Relaxed structures: amorphous Ga0.6Zr0.4O1.03N0.44 on GaN

The learned potential PET-MAD made the insulator by melting and quenching. DFT then relaxed each cell, the stacks only partly.

A periodic stack with two interfaces, and hydrogen caps where the channel is cut (Ga150H18N144O58Zr20), relaxed in r2SCAN:
390
Lattice="9.5674 5.5237 0 -9.5674 5.5237 0 0 0 46.6034" pbc="T T T"
Ga 1.612 8.266 0.018
Ga -1.54 2.757 0.067
Ga 4.808 8.259 0.066
Ga 1.62 2.746 0.396
N -3.167 7.359 0.536
N 1.607 4.604 0.646
N 4.799 4.574 0.595
N -0.003 7.348 0.623
N 3.197 7.313 0.63
N -1.546 10.137 0.621
N -3.138 1.834 0.665
N 0.035 1.801 0.709
N -4.746 4.577 0.691
N -1.54 4.604 0.663
N -6.353 7.319 0.652
N 1.624 10.105 0.66
Ga -3.18 7.367 2.541
Ga -7.972 4.602 2.586
Ga -4.778 4.6 2.606
Ga -1.588 4.609 2.595
Ga 1.594 4.632 2.625
Ga 4.786 4.601 2.557
Ga -6.351 7.345 2.629
Ga -0.006 7.368 2.572
Ga 3.187 7.359 2.581
Ga 6.382 7.361 2.601
Ga -1.588 10.127 2.566
Ga -0.015 1.821 2.652
N 0 0 3.237
N -4.784 2.762 3.237
N -1.595 2.762 3.237
N 1.595 2.762 3.237
N 4.784 2.762 3.237
N -6.378 5.524 3.237
N -3.189 5.524 3.237
N 0 5.524 3.237
N 3.189 5.524 3.237
N 6.378 5.524 3.237
N -1.595 8.286 3.237
N 1.595 8.286 3.237
Ga 0 0 5.194
Ga -4.784 2.762 5.194
Ga -1.595 2.762 5.194
Ga 1.595 2.762 5.194
Ga 4.784 2.762 5.194
Ga -6.378 5.524 5.194
Ga -3.189 5.524 5.194
Ga 0 5.524 5.194
Ga 3.189 5.524 5.194
Ga 6.378 5.524 5.194
Ga -1.595 8.286 5.194
Ga 1.595 8.286 5.194
N -3.189 1.841 5.835
N 0 1.841 5.835
N 3.189 1.841 5.835
N -7.973 4.603 5.835
N -4.784 4.603 5.835
N -1.595 4.603 5.835
N 1.595 4.603 5.835
N 4.784 4.603 5.835
N 7.973 4.603 5.835
N -3.189 7.365 5.835
N 0 7.365 5.835
N 3.189 7.365 5.835
Ga -3.189 1.841 7.792
Ga 0 1.841 7.792
Ga 3.189 1.841 7.792
Ga -7.973 4.603 7.792
Ga -4.784 4.603 7.792
Ga -1.595 4.603 7.792
Ga 1.595 4.603 7.792
Ga 4.784 4.603 7.792
Ga 7.973 4.603 7.792
Ga -3.189 7.365 7.792
Ga 0 7.365 7.792
Ga 3.189 7.365 7.792
N 0 0 8.432
N -4.784 2.762 8.432
N -1.595 2.762 8.432
N 1.595 2.762 8.432
N 4.784 2.762 8.432
N -6.378 5.524 8.432
N -3.189 5.524 8.432
N 0 5.524 8.432
N 3.189 5.524 8.432
N 6.378 5.524 8.432
N -1.595 8.286 8.432
N 1.595 8.286 8.432
Ga 0 0 10.389
Ga -4.784 2.762 10.389
Ga -1.595 2.762 10.389
Ga 1.595 2.762 10.389
Ga 4.784 2.762 10.389
Ga -6.378 5.524 10.389
Ga -3.189 5.524 10.389
Ga 0 5.524 10.389
Ga 3.189 5.524 10.389
Ga 6.378 5.524 10.389
Ga -1.595 8.286 10.389
Ga 1.595 8.286 10.389
N -3.189 1.841 11.029
N 0 1.841 11.029
N 3.189 1.841 11.029
N -7.973 4.603 11.029
N -4.784 4.603 11.029
N -1.595 4.603 11.029
N 1.595 4.603 11.029
N 4.784 4.603 11.029
N 7.973 4.603 11.029
N -3.189 7.365 11.029
N 0 7.365 11.029
N 3.189 7.365 11.029
H -3.189 1.841 12.049
H 0 1.841 12.049
H 3.189 1.841 12.049
H -7.973 4.603 12.049
H -1.595 4.603 12.049
H 4.784 4.603 12.049
H -3.189 7.365 12.049
H 0 7.365 12.049
H 3.189 7.365 12.049
H -3.189 1.841 16.009
H 0 1.841 16.009
H 3.189 1.841 16.009
H -7.973 4.603 16.009
H -1.595 4.603 16.009
H 4.784 4.603 16.009
H -3.189 7.365 16.009
H 0 7.365 16.009
H 3.189 7.365 16.009
N -3.189 1.841 17.029
N 0 1.841 17.029
N 3.189 1.841 17.029
N -7.973 4.603 17.029
N -4.784 4.603 17.029
N -1.595 4.603 17.029
N 1.595 4.603 17.029
N 4.784 4.603 17.029
N 7.973 4.603 17.029
N -3.189 7.365 17.029
N 0 7.365 17.029
N 3.189 7.365 17.029
Ga 0 0 17.669
Ga -4.784 2.762 17.669
Ga -1.595 2.762 17.669
Ga 1.595 2.762 17.669
Ga 4.784 2.762 17.669
Ga -6.378 5.524 17.669
Ga -3.189 5.524 17.669
Ga 0 5.524 17.669
Ga 3.189 5.524 17.669
Ga 6.378 5.524 17.669
Ga -1.595 8.286 17.669
Ga 1.595 8.286 17.669
N 0 0 19.626
N -4.784 2.762 19.626
N -1.595 2.762 19.626
N 1.595 2.762 19.626
N 4.784 2.762 19.626
N -6.378 5.524 19.626
N -3.189 5.524 19.626
N 0 5.524 19.626
N 3.189 5.524 19.626
N 6.378 5.524 19.626
N -1.595 8.286 19.626
N 1.595 8.286 19.626
Ga -3.189 1.841 20.266
Ga 0 1.841 20.266
Ga 3.189 1.841 20.266
Ga -7.973 4.603 20.266
Ga -4.784 4.603 20.266
Ga -1.595 4.603 20.266
Ga 1.595 4.603 20.266
Ga 4.784 4.603 20.266
Ga 7.973 4.603 20.266
Ga -3.189 7.365 20.266
Ga 0 7.365 20.266
Ga 3.189 7.365 20.266
N -3.189 1.841 22.223
N 0 1.841 22.223
N 3.189 1.841 22.223
N -7.973 4.603 22.223
N -4.784 4.603 22.223
N -1.595 4.603 22.223
N 1.595 4.603 22.223
N 4.784 4.603 22.223
N 7.973 4.603 22.223
N -3.189 7.365 22.223
N 0 7.365 22.223
N 3.189 7.365 22.223
Ga 0 0 22.863
Ga -4.784 2.762 22.863
Ga -1.595 2.762 22.863
Ga 1.595 2.762 22.863
Ga 4.784 2.762 22.863
Ga -6.378 5.524 22.863
Ga -3.189 5.524 22.863
Ga 0 5.524 22.863
Ga 3.189 5.524 22.863
Ga 6.378 5.524 22.863
Ga -1.595 8.286 22.863
Ga 1.595 8.286 22.863
N 0 0 24.82
N -4.784 2.762 24.82
N -1.595 2.762 24.82
N 1.595 2.762 24.82
N 4.784 2.762 24.82
N -6.378 5.524 24.82
N -3.189 5.524 24.82
N 0 5.524 24.82
N 3.189 5.524 24.82
N 6.378 5.524 24.82
N -1.595 8.286 24.82
N 1.595 8.286 24.82
Ga 3.188 1.847 25.44
Ga 1.58 10.132 25.446
Ga -0.005 1.845 25.468
Ga -3.193 1.851 25.493
Ga -4.782 4.601 25.463
Ga -1.599 4.609 25.472
Ga 1.593 4.608 25.463
Ga 4.783 4.612 25.477
Ga -3.187 7.367 25.46
Ga -0.008 7.36 25.47
Ga 3.187 7.368 25.476
Ga -1.595 10.124 25.492
N -3.218 1.885 27.45
N -0.024 1.874 27.415
N 3.175 1.864 27.377
N -4.811 4.619 27.408
N -1.635 4.647 27.422
N 1.575 4.616 27.4
N 4.772 4.64 27.436
N -0.029 7.349 27.414
N -3.214 7.384 27.391
N 3.141 7.391 27.428
N 1.534 10.16 27.384
N 7.962 4.601 27.453
Ga 1.584 2.783 28.008
Ga 4.773 2.778 27.999
Ga -6.411 5.548 27.95
Ga -3.234 5.57 28.046
Ga 1.522 8.317 27.989
Ga -0.043 0.038 28.081
Ga -1.601 2.818 28.092
Ga -0.031 5.515 28.064
Ga 3.155 5.547 28.09
Ga 6.381 5.548 28.068
Ga -1.621 8.26 28.142
Ga 4.721 8.308 28.12
O -6.694 5.444 29.783
O 1.773 2.691 29.872
O 0.111 5.28 29.921
O -3.411 5.607 29.937
O 6.468 5.753 29.922
O -4.788 8.209 29.856
O 1.369 8.454 29.871
O -0.094 0.306 29.964
N -1.582 2.944 29.995
N 3.164 5.442 29.99
N -1.676 7.979 29.972
N 4.546 8.404 30.051
Ga 2.914 9.227 30.64
Ga -3.282 7.41 30.708
Ga -1.663 1.181 30.844
Ga 3.374 3.588 30.791
Ga 1.567 5.917 30.847
Zr -3.329 3.774 30.914
Zr 1.632 0.951 31.025
Ga -0.266 8.455 31.036
Ga -0.247 3.814 31.137
Zr 4.872 6.178 31.237
O 3.022 2.085 32.041
O 0.922 7.162 32.035
N -3.112 1.855 32.095
O -0.099 1.91 32.063
O 1.415 4.393 32.096
O 4.52 4.43 32.084
N -7.369 4.617 32.247
O -1.541 4.63 32.352
N -0.886 9.617 32.431
O 3.797 7.41 32.583
O -4.17 4.499 32.713
N -3.433 7.399 32.663
Ga -5.215 7.736 33.323
Ga -5.936 4.865 33.429
Ga 2.192 7.396 33.393
Ga -2.253 8.78 33.414
Ga 0.638 9.877 33.451
Zr -3.974 2.579 33.838
Ga 2.045 4.193 33.848
Zr -2.442 5.651 33.757
Ga -0.38 1.866 33.884
O 0.577 0.344 34.523
O 3.646 3.495 34.517
O -1.493 7.351 34.469
O 1.111 8.391 34.521
O 2.01 5.929 34.61
N -5.694 6.299 34.628
O 0.992 2.899 34.689
O -5.745 3.485 34.713
N -1.98 2.092 34.831
O 6.551 4.159 34.877
O 5.001 6.459 34.867
O -3.357 4.434 35.259
O -0.82 5.109 35.36
Zr 0.152 6.901 35.631
Zr 6.823 5.899 35.832
Zr 1.912 1.365 35.855
Ga -1.732 3.639 36.057
Zr 4.808 3.187 36.346
Zr -5.279 4.942 36.312
Zr 3.632 6.422 36.401
O -7.358 4.918 36.678
O 1.724 6.838 37.032
O 3.669 4.612 37.106
N -5.884 7.174 37.105
O -0.134 8.457 37.058
O 8.373 5.688 37.183
O 5.565 6.505 37.315
O 3.821 8.389 37.303
N -3.119 8.765 37.524
O 0.99 1.88 37.642
N -1.894 3.072 37.794
Zr 1.798 8.774 37.768
Ga -1.43 9.476 37.88
O -4.265 4.867 38.082
Zr -3.877 2.733 38.467
Ga 2.583 1.977 38.643
Zr -0.923 1.524 38.715
Ga -3.185 8.468 39.394
O 1.506 9.176 39.657
N -1.53 9.805 39.771
N -2.71 1.599 39.89
O 2.216 3.34 39.928
O -6.527 6.268 39.897
O 2.924 6.657 39.857
O 5.255 4.35 40.01
Zr -4.781 5.485 40.017
N -3.266 6.853 40.222
N -4.999 3.4 40.258
O 0.305 1.134 40.423
Zr 3.46 4.925 40.523
Ga 6.719 5.422 40.831
Ga -0.114 10.269 40.985
Zr 2.544 8.213 41.165
Ga -3.802 2.385 41.273
Ga 1.374 2.393 41.361
Ga -3.085 7.081 42.049
N 5.167 6.169 42.124
O 8.09 5.482 42.222
N 0.714 9.167 42.29
O 3.171 4.086 42.354
O 1.611 6.483 42.403
O -4.582 5.977 42.524
O -3.393 8.791 42.608
O -6.203 3.64 42.711
O -1.487 6.325 42.679
O 2.062 1.382 42.805
N -3.103 3.238 42.809
N 0.409 3.462 42.75
Ga 1.707 4.861 43.42
Zr 0.125 7.521 43.424
Zr -1.55 4.411 43.534
Zr 4.89 4.445 43.484
Ga -4.703 4.258 43.749
Ga -5.86 6.797 43.66
Ga 0.307 1.856 43.846
Ga 5.939 7.13 43.758
Ga 1.831 9.962 43.793
Ga 8.103 4.838 43.957
N -9.349 5.638 44.613
O 4.441 2.666 44.687
O 3.111 5.145 44.708
N -6.199 5.277 44.719
N 6.445 5.537 44.686
O 0.15 5.581 44.682
O -1.328 8.577 44.664
O -3.048 5.074 44.814
O 1.469 8.328 44.805
O -1.048 2.831 44.898
O 4.845 8.166 44.857
Ga -9.491 5.514 46.536
Ga 3.201 5.491 46.518
Ga -4.797 8.251 46.534
Ga -1.553 8.318 46.516
Ga -6.335 5.445 46.573
Ga -3.16 5.467 46.598
Ga 0.023 5.522 46.557
Ga 6.415 5.527 46.58

A periodic stack with two interfaces, and hydrogen caps where the channel is cut (Ga150H18N144O58Zr20), relaxed in r2SCAN:
390
Lattice="9.5674 5.5237 0 -9.5674 5.5237 0 0 0 47.3281" pbc="T T T"
Ga -0.119 5.563 0.049
Ga 4.736 2.747 0.15
Ga 6.334 5.564 0.056
Ga 1.469 8.275 0.096
Ga 3.128 5.528 0.343
N -0.04 1.883 0.616
N 3.106 1.863 0.646
N -4.883 4.632 0.576
N -3.239 7.348 0.649
N 6.265 7.416 0.6
N 1.548 10.14 0.595
N -1.683 4.631 0.663
N 1.507 4.645 0.656
N 4.739 4.62 0.682
N 7.935 4.668 0.668
N -0.118 7.386 0.708
N 3.119 7.378 0.654
Ga -4.792 4.616 2.536
Ga -0.01 1.842 2.559
Ga 3.172 1.833 2.594
Ga -3.202 1.857 2.564
Ga -7.978 4.619 2.563
Ga -1.617 4.604 2.581
Ga 1.563 4.594 2.635
Ga 7.981 4.609 2.59
Ga -3.181 7.347 2.582
Ga -0.023 7.366 2.62
Ga 3.19 7.391 2.631
Ga 4.798 4.6 2.654
N 0 0 3.237
N -4.784 2.762 3.237
N -1.595 2.762 3.237
N 1.595 2.762 3.237
N 4.784 2.762 3.237
N -6.378 5.524 3.237
N -3.189 5.524 3.237
N 0 5.524 3.237
N 3.189 5.524 3.237
N 6.378 5.524 3.237
N -1.595 8.286 3.237
N 1.595 8.286 3.237
Ga 0 0 5.194
Ga -4.784 2.762 5.194
Ga -1.595 2.762 5.194
Ga 1.595 2.762 5.194
Ga 4.784 2.762 5.194
Ga -6.378 5.524 5.194
Ga -3.189 5.524 5.194
Ga 0 5.524 5.194
Ga 3.189 5.524 5.194
Ga 6.378 5.524 5.194
Ga -1.595 8.286 5.194
Ga 1.595 8.286 5.194
N -3.189 1.841 5.834
N 0 1.841 5.834
N 3.189 1.841 5.834
N -7.973 4.603 5.834
N -4.784 4.603 5.834
N -1.595 4.603 5.834
N 1.595 4.603 5.834
N 4.784 4.603 5.834
N 7.973 4.603 5.834
N -3.189 7.365 5.834
N 0 7.365 5.834
N 3.189 7.365 5.834
Ga -3.189 1.841 7.791
Ga 0 1.841 7.791
Ga 3.189 1.841 7.791
Ga -7.973 4.603 7.791
Ga -4.784 4.603 7.791
Ga -1.595 4.603 7.791
Ga 1.595 4.603 7.791
Ga 4.784 4.603 7.791
Ga 7.973 4.603 7.791
Ga -3.189 7.365 7.791
Ga 0 7.365 7.791
Ga 3.189 7.365 7.791
N 0 0 8.432
N -4.784 2.762 8.432
N -1.595 2.762 8.432
N 1.595 2.762 8.432
N 4.784 2.762 8.432
N -6.378 5.524 8.432
N -3.189 5.524 8.432
N 0 5.524 8.432
N 3.189 5.524 8.432
N 6.378 5.524 8.432
N -1.595 8.286 8.432
N 1.595 8.286 8.432
Ga 0 0 10.389
Ga -4.784 2.762 10.389
Ga -1.595 2.762 10.389
Ga 1.595 2.762 10.389
Ga 4.784 2.762 10.389
Ga -6.378 5.524 10.389
Ga -3.189 5.524 10.389
Ga 0 5.524 10.389
Ga 3.189 5.524 10.389
Ga 6.378 5.524 10.389
Ga -1.595 8.286 10.389
Ga 1.595 8.286 10.389
N -3.189 1.841 11.029
N 0 1.841 11.029
N 3.189 1.841 11.029
N -7.973 4.603 11.029
N -4.784 4.603 11.029
N -1.595 4.603 11.029
N 1.595 4.603 11.029
N 4.784 4.603 11.029
N 7.973 4.603 11.029
N -3.189 7.365 11.029
N 0 7.365 11.029
N 3.189 7.365 11.029
H -3.189 1.841 12.049
H 0 1.841 12.049
H 3.189 1.841 12.049
H -7.973 4.603 12.049
H -1.595 4.603 12.049
H 4.784 4.603 12.049
H -3.189 7.365 12.049
H 0 7.365 12.049
H 3.189 7.365 12.049
H -3.189 1.841 16.009
H 0 1.841 16.009
H 3.189 1.841 16.009
H -7.973 4.603 16.009
H -1.595 4.603 16.009
H 4.784 4.603 16.009
H -3.189 7.365 16.009
H 0 7.365 16.009
H 3.189 7.365 16.009
N -3.189 1.841 17.029
N 0 1.841 17.029
N 3.189 1.841 17.029
N -7.973 4.603 17.029
N -4.784 4.603 17.029
N -1.595 4.603 17.029
N 1.595 4.603 17.029
N 4.784 4.603 17.029
N 7.973 4.603 17.029
N -3.189 7.365 17.029
N 0 7.365 17.029
N 3.189 7.365 17.029
Ga 0 0 17.669
Ga -4.784 2.762 17.669
Ga -1.595 2.762 17.669
Ga 1.595 2.762 17.669
Ga 4.784 2.762 17.669
Ga -6.378 5.524 17.669
Ga -3.189 5.524 17.669
Ga 0 5.524 17.669
Ga 3.189 5.524 17.669
Ga 6.378 5.524 17.669
Ga -1.595 8.286 17.669
Ga 1.595 8.286 17.669
N 0 0 19.626
N -4.784 2.762 19.626
N -1.595 2.762 19.626
N 1.595 2.762 19.626
N 4.784 2.762 19.626
N -6.378 5.524 19.626
N -3.189 5.524 19.626
N 0 5.524 19.626
N 3.189 5.524 19.626
N 6.378 5.524 19.626
N -1.595 8.286 19.626
N 1.595 8.286 19.626
Ga -3.189 1.841 20.266
Ga 0 1.841 20.266
Ga 3.189 1.841 20.266
Ga -7.973 4.603 20.266
Ga -4.784 4.603 20.266
Ga -1.595 4.603 20.266
Ga 1.595 4.603 20.266
Ga 4.784 4.603 20.266
Ga 7.973 4.603 20.266
Ga -3.189 7.365 20.266
Ga 0 7.365 20.266
Ga 3.189 7.365 20.266
N -3.189 1.841 22.223
N 0 1.841 22.223
N 3.189 1.841 22.223
N -7.973 4.603 22.223
N -4.784 4.603 22.223
N -1.595 4.603 22.223
N 1.595 4.603 22.223
N 4.784 4.603 22.223
N 7.973 4.603 22.223
N -3.189 7.365 22.223
N 0 7.365 22.223
N 3.189 7.365 22.223
Ga 0 0 22.863
Ga -4.784 2.762 22.863
Ga -1.595 2.762 22.863
Ga 1.595 2.762 22.863
Ga 4.784 2.762 22.863
Ga -6.378 5.524 22.863
Ga -3.189 5.524 22.863
Ga 0 5.524 22.863
Ga 3.189 5.524 22.863
Ga 6.378 5.524 22.863
Ga -1.595 8.286 22.863
Ga 1.595 8.286 22.863
N 0 0 24.82
N -4.784 2.762 24.82
N -1.595 2.762 24.82
N 1.595 2.762 24.82
N 4.784 2.762 24.82
N -6.378 5.524 24.82
N -3.189 5.524 24.82
N 0 5.524 24.82
N 3.189 5.524 24.82
N 6.378 5.524 24.82
N -1.595 8.286 24.82
N 1.595 8.286 24.82
Ga -3.179 1.84 25.45
Ga -7.959 4.602 25.441
Ga 4.785 4.588 25.437
Ga 3.202 7.368 25.441
Ga 0.011 1.838 25.457
Ga 3.191 1.844 25.468
Ga -4.763 4.601 25.458
Ga -1.576 4.603 25.514
Ga 1.585 4.598 25.491
Ga -3.178 7.364 25.489
Ga -0.002 7.362 25.5
Ga -1.582 10.119 25.465
N -3.12 1.808 27.383
N 0.082 1.79 27.382
N 4.827 4.538 27.358
N -7.869 4.584 27.38
N -4.661 4.582 27.414
N 1.623 4.574 27.448
N -6.338 7.331 27.404
N -3.107 7.342 27.439
N 3.28 7.36 27.373
N -1.519 10.118 27.428
N -1.494 4.569 27.503
N 0.047 7.376 27.461
Ga 3.252 5.482 27.944
Ga 6.413 5.484 27.946
Ga -4.69 2.743 28.03
Ga -9.462 5.493 28.003
Ga -6.269 5.499 27.989
Ga 1.686 8.273 27.985
Ga -1.494 2.674 28.058
Ga 1.65 2.723 28.106
Ga -3.076 5.511 28.082
Ga -4.759 8.236 28.099
Ga -1.547 8.302 28.147
Ga 0.094 5.527 28.247
O -5.988 5.236 29.843
O 6.166 5.277 29.774
O 3.277 5.715 29.754
O 1.967 8.341 29.842
O -1.385 2.398 29.864
O 1.492 2.499 29.903
O -4.323 2.627 29.893
O 0.439 10.785 29.861
N -4.8 8.062 29.961
O -2.98 5.509 30.057
N 0.177 5.838 30.137
N -1.709 8.44 30.124
Ga 6.103 3.577 30.653
Ga -7.484 4.455 30.695
Ga -4.739 6.368 30.678
Ga 1.817 6.582 30.665
Zr 4.906 6.434 30.902
Ga -1.363 6.644 30.858
Ga -0.621 9.696 31.024
Zr 0.34 1.752 31.241
Zr -2.694 3.446 31.165
O -7.641 5.743 31.946
O 3.21 6.867 31.912
O 8.572 5.722 31.959
O -0.863 3.373 32.095
O 0.584 8.83 32.123
O 6.294 7.274 32.158
O 5.866 4.51 32.307
O -4.889 6.68 32.536
O -3.529 4.512 32.575
N -1.612 6.73 32.743
N 1.379 2.42 33.141
Ga 7.145 5.898 33.07
Ga -6.643 6.811 33.061
Zr 0.344 4.253 33.463
N 1.283 6.064 33.469
Zr -0.022 7.602 33.623
Ga 3.114 6.44 33.734
Zr -3.264 5.983 33.85
Ga 5.669 3.991 34.233
O 3.914 4.762 34.344
O 4.341 7.583 34.278
N 7.031 5.202 34.753
O -0.98 4.697 34.9
O -6.726 6.392 34.924
Ga 1.152 1.812 34.985
N -3.885 7.82 35.076
O 1.42 3.749 35.457
N -3.909 4.721 35.528
Ga -4.477 2.883 35.642
O -0.264 7.443 35.616
Ga 3.02 4.604 35.912
N -0.007 1.042 36.101
Ga -5.689 5.366 36.054
Ga 7.722 6.138 36.232
O 2.173 6.225 36.26
O 3.305 9.134 36.386
Zr 0.196 5.248 36.455
O 6.223 7.405 36.728
Zr -4.221 8.179 37.042
Ga -3.16 5.176 37.256
Ga -1.011 7.738 37.264
Ga 2.487 7.754 37.285
O 3.674 3.825 37.41
N -1.426 5.857 37.592
N -4.858 6.237 37.616
N -2.421 8.774 37.834
Ga 0.23 1.451 37.934
O 0.132 3.458 37.856
O 0.759 8.075 38.111
N 8.032 6.121 38.226
O 3.923 7.426 38.442
O -2.913 3.933 38.631
O 1.174 5.453 38.695
Zr -3.126 1.899 38.842
N 1.784 1.55 39.079
Zr 2.225 3.652 39.266
Zr -0.908 4.416 39.326
Zr -5.848 6.257 39.441
Zr -1.867 9.935 39.452
Ga 0.736 6.995 39.648
O 4.047 2.671 39.906
O -1.404 2.545 40.144
O -6.5 4.407 40.141
O 6.191 5.614 40.12
Ga 3.632 8.049 40.113
O -0.89 6.352 40.324
O -0.15 9.73 40.539
O 0.73 3.82 40.639
O -4.148 5.883 40.74
O -2.879 8.558 40.78
N -4.24 2.476 40.907
O 3.284 4.839 40.868
N 1.968 7.585 40.946
Zr 1.533 9.767 41.498
Zr 4.838 3.579 41.606
Ga -4.136 4.213 41.644
Zr -0.03 2.215 41.749
Zr -2.391 6.76 41.705
Ga 6.238 6.56 41.783
Ga 2.465 6.076 41.899
O -2.488 4.697 42.381
O -8.344 6.089 42.482
N -1.711 1.429 42.622
O 5.709 5.01 42.82
O -5.45 4.325 42.906
O -3.788 7.8 43.006
O 3.21 3.117 43.157
O -1.015 6.706 43.205
O 0.211 3.591 43.27
O 1.573 9.104 43.465
N 2.436 6.011 43.715
Ga 1.804 4.247 43.974
Zr -1.642 4.565 44.27
Ga -8.15 5.305 44.306
Ga 2.593 7.762 44.414
Zr 6.21 3.602 44.494
Zr -1.72 1.049 44.608
Ga -4.978 4.696 44.621
Ga 3.322 2.077 44.69
Ga -0.395 7.362 44.797
N -6.493 5.8 45.23
N -0.049 0.15 45.341
N -3.331 5.271 45.284
N -1.707 2.846 45.427
N -1.753 8.433 45.443
O 4.056 8.478 45.409
O 1.97 3.152 45.515
O 6.313 5.476 45.524
O -0.289 5.581 45.527
O 4.736 2.875 45.628
O 1.229 7.844 45.656
Ga -0.038 0.032 47.214
Ga -3.26 5.517 47.153
Ga -6.467 5.574 47.214
Ga 4.661 8.328 47.229
Ga -1.661 2.82 47.283
Ga 1.529 2.815 47.298
Ga -1.684 8.353 47.321
